Relaxed surfaces of MgRhGe (P4/nmm)

Miller indices refer to the conventional cell with roughly a = 4.1 Å, c = 6.2 Å. A slab's termination, or an adsorbate's site, needn't be the most stable one. Unless it was free, the lattice is the bulk crystal's, which may come from another functional.

A (001) slab (4 Ge, 4 Mg and 4 Rh atoms), relaxed in r2SCAN:
12
Lattice="4.0574 0 0 0 4.0574 0 0 0 24.3952" pbc="T T F"
Mg 1.014 1.014 7.279
Ge 3.043 3.043 7.595
Rh 3.043 1.014 9.118
Rh 1.014 3.043 9.118
Ge 1.014 1.014 10.602
Mg 3.043 3.043 11.044
Mg 1.014 1.014 13.351
Ge 3.043 3.043 13.793
Rh 3.043 1.014 15.277
Rh 1.014 3.043 15.277
Ge 1.014 1.014 16.8
Mg 3.043 3.043 17.116

A (001) slab with H added as an adsorbate (16 Ge, 1 H, 16 Mg and 16 Rh atoms), relaxed in r2SCAN with the first 24 atoms held:
49
Lattice="8.1148 0 0 0 8.1148 0 0 0 24.3952" pbc="T T F"
Mg 1.014 1.014 6.029
Mg 5.072 1.014 6.029
Mg 1.014 5.072 6.029
Mg 5.072 5.072 6.029
Ge 3.043 3.043 6.345
Ge 7.1 3.043 6.345
Ge 3.043 7.1 6.345
Ge 7.1 7.1 6.345
Rh 3.043 1.014 7.868
Rh 7.1 1.014 7.868
Rh 1.014 3.043 7.868
Rh 5.072 3.043 7.868
Rh 3.043 5.072 7.868
Rh 7.1 5.072 7.868
Rh 1.014 7.1 7.868
Rh 5.072 7.1 7.868
Ge 1.014 1.014 9.352
Ge 5.072 1.014 9.352
Ge 1.014 5.072 9.352
Ge 5.072 5.072 9.352
Mg 3.043 3.043 9.794
Mg 7.1 3.043 9.794
Mg 3.043 7.1 9.794
Mg 7.1 7.1 9.794
Mg 1.034 1.034 12.086
Mg 5.052 1.034 12.086
Mg 1.034 5.052 12.086
Mg 5.052 5.052 12.086
Ge 3.043 3.043 12.545
Ge 7.1 3.043 12.536
Ge 3.043 7.1 12.536
Ge 7.1 7.1 12.527
Rh 3.043 1.023 14.046
Rh 7.1 1.011 13.985
Rh 1.023 3.043 14.046
Rh 5.063 3.043 14.046
Rh 3.043 5.063 14.046
Rh 7.1 5.075 13.985
Rh 1.011 7.1 13.985
Rh 5.075 7.1 13.985
Ge 1.003 1.003 15.49
Ge 5.083 1.003 15.49
Ge 1.003 5.083 15.49
Ge 5.083 5.083 15.49
Mg 7.1 3.043 15.846
Mg 3.043 7.1 15.846
Mg 7.1 7.1 15.858
Mg 3.043 3.043 16.144
H 3.043 3.043 17.883

A (001) slab with H added as an adsorbate (16 Ge, 1 H, 16 Mg and 16 Rh atoms), relaxed in r2SCAN with the first 24 atoms held:
49
Lattice="8.1148 0 0 0 8.1148 0 0 0 24.3952" pbc="T T F"
Mg 1.014 1.014 6.029
Mg 5.072 1.014 6.029
Mg 1.014 5.072 6.029
Mg 5.072 5.072 6.029
Ge 3.043 3.043 6.345
Ge 7.1 3.043 6.345
Ge 3.043 7.1 6.345
Ge 7.1 7.1 6.345
Rh 3.043 1.014 7.868
Rh 7.1 1.014 7.868
Rh 1.014 3.043 7.868
Rh 5.072 3.043 7.868
Rh 3.043 5.072 7.868
Rh 7.1 5.072 7.868
Rh 1.014 7.1 7.868
Rh 5.072 7.1 7.868
Ge 1.014 1.014 9.352
Ge 5.072 1.014 9.352
Ge 1.014 5.072 9.352
Ge 5.072 5.072 9.352
Mg 3.043 3.043 9.794
Mg 7.1 3.043 9.794
Mg 3.043 7.1 9.794
Mg 7.1 7.1 9.794
Mg 1.014 1.014 12.105
Mg 5.072 1.014 12.104
Mg 1.014 5.072 12.104
Mg 5.072 5.072 12.083
Ge 3.029 3.029 12.526
Ge 7.114 3.029 12.526
Ge 3.029 7.114 12.526
Ge 7.114 7.114 12.526
Rh 5.072 3.038 13.981
Rh 3.038 5.072 13.981
Rh 7.105 5.072 13.981
Rh 5.072 7.105 13.981
Rh 3.035 1.014 14.08
Rh 7.109 1.014 14.08
Rh 1.014 3.035 14.08
Rh 1.014 7.109 14.08
Ge 1.014 1.014 15.545
Ge 5.072 5.072 15.462
Ge 5.072 1.014 15.563
Ge 1.014 5.072 15.563
Mg 3.086 3.086 15.84
Mg 7.058 3.086 15.84
Mg 3.086 7.058 15.84
Mg 7.058 7.058 15.84
H 1.014 1.014 17.145

A (001) slab with CH3 added as an adsorbate (1 C, 16 Ge, 3 H, 16 Mg and 16 Rh atoms), relaxed in r2SCAN with the first 24 atoms held:
52
Lattice="8.1148 0 0 0 8.1148 0 0 0 24.3952" pbc="T T F"
Mg 1.014 1.014 6.029
Mg 5.072 1.014 6.029
Mg 1.014 5.072 6.029
Mg 5.072 5.072 6.029
Ge 3.043 3.043 6.345
Ge 7.1 3.043 6.345
Ge 3.043 7.1 6.345
Ge 7.1 7.1 6.345
Rh 3.043 1.014 7.868
Rh 7.1 1.014 7.868
Rh 1.014 3.043 7.868
Rh 5.072 3.043 7.868
Rh 3.043 5.072 7.868
Rh 7.1 5.072 7.868
Rh 1.014 7.1 7.868
Rh 5.072 7.1 7.868
Ge 1.014 1.014 9.352
Ge 5.072 1.014 9.352
Ge 1.014 5.072 9.352
Ge 5.072 5.072 9.352
Mg 3.043 3.043 9.794
Mg 7.1 3.043 9.794
Mg 3.043 7.1 9.794
Mg 7.1 7.1 9.794
Mg 0.993 0.991 12.085
Mg 5.094 0.99 12.085
Mg 0.994 5.089 12.084
Mg 5.093 5.09 12.084
Ge 3.044 3.039 12.525
Ge 7.1 3.038 12.534
Ge 3.045 7.098 12.534
Ge 7.1 7.098 12.548
Rh 3.044 1.015 13.983
Rh 7.101 1.003 14.05
Rh 1.019 3.039 13.981
Rh 5.068 3.039 13.982
Rh 3.044 5.064 13.981
Rh 7.1 5.076 14.042
Rh 1.007 7.097 14.043
Rh 5.08 7.097 14.049
Ge 1.027 1.023 15.488
Ge 5.06 1.023 15.492
Ge 1.026 5.057 15.484
Ge 5.06 5.056 15.487
Mg 7.101 3.041 15.84
Mg 3.042 7.097 15.84
Mg 3.043 3.04 15.856
Mg 7.104 7.092 16.176
C 7.14 7.043 18.296
H 6.933 6.04 18.684
H 0.001 7.34 18.695
H 6.398 7.714 18.74

A (001) slab with CH3 added as an adsorbate (1 C, 16 Ge, 3 H, 16 Mg and 16 Rh atoms), relaxed in r2SCAN with the first 24 atoms held:
52
Lattice="8.1148 0 0 0 8.1148 0 0 0 24.3952" pbc="T T F"
Mg 1.014 1.014 6.029
Mg 5.072 1.014 6.029
Mg 1.014 5.072 6.029
Mg 5.072 5.072 6.029
Ge 3.043 3.043 6.345
Ge 7.1 3.043 6.345
Ge 3.043 7.1 6.345
Ge 7.1 7.1 6.345
Rh 3.043 1.014 7.868
Rh 7.1 1.014 7.868
Rh 1.014 3.043 7.868
Rh 5.072 3.043 7.868
Rh 3.043 5.072 7.868
Rh 7.1 5.072 7.868
Rh 1.014 7.1 7.868
Rh 5.072 7.1 7.868
Ge 1.014 1.014 9.352
Ge 5.072 1.014 9.352
Ge 1.014 5.072 9.352
Ge 5.072 5.072 9.352
Mg 3.043 3.043 9.794
Mg 7.1 3.043 9.794
Mg 3.043 7.1 9.794
Mg 7.1 7.1 9.794
Mg 1.012 1.014 12.122
Mg 5.066 1.014 12.095
Mg 1.01 5.072 12.095
Mg 5.068 5.072 12.086
Ge 3.009 3.012 12.539
Ge 7.127 3.014 12.534
Ge 3.009 7.132 12.539
Ge 7.127 7.129 12.534
Rh 5.069 3.029 13.956
Rh 3.024 5.072 13.956
Rh 7.11 5.072 13.957
Rh 5.069 7.115 13.956
Rh 3.037 1.014 14.134
Rh 7.098 1.014 14.117
Rh 1.009 3.041 14.126
Rh 1.009 7.103 14.126
Ge 5.067 5.072 15.423
Ge 1.008 1.014 15.568
Ge 5.072 1.014 15.613
Ge 1.012 5.072 15.614
Mg 3.117 3.119 15.826
Mg 7.02 3.12 15.826
Mg 3.117 7.024 15.826
Mg 7.02 7.023 15.826
C 0.985 1.014 17.613
H 1.482 0.131 18.021
H 8.072 1.014 17.986
H 1.482 1.898 18.021
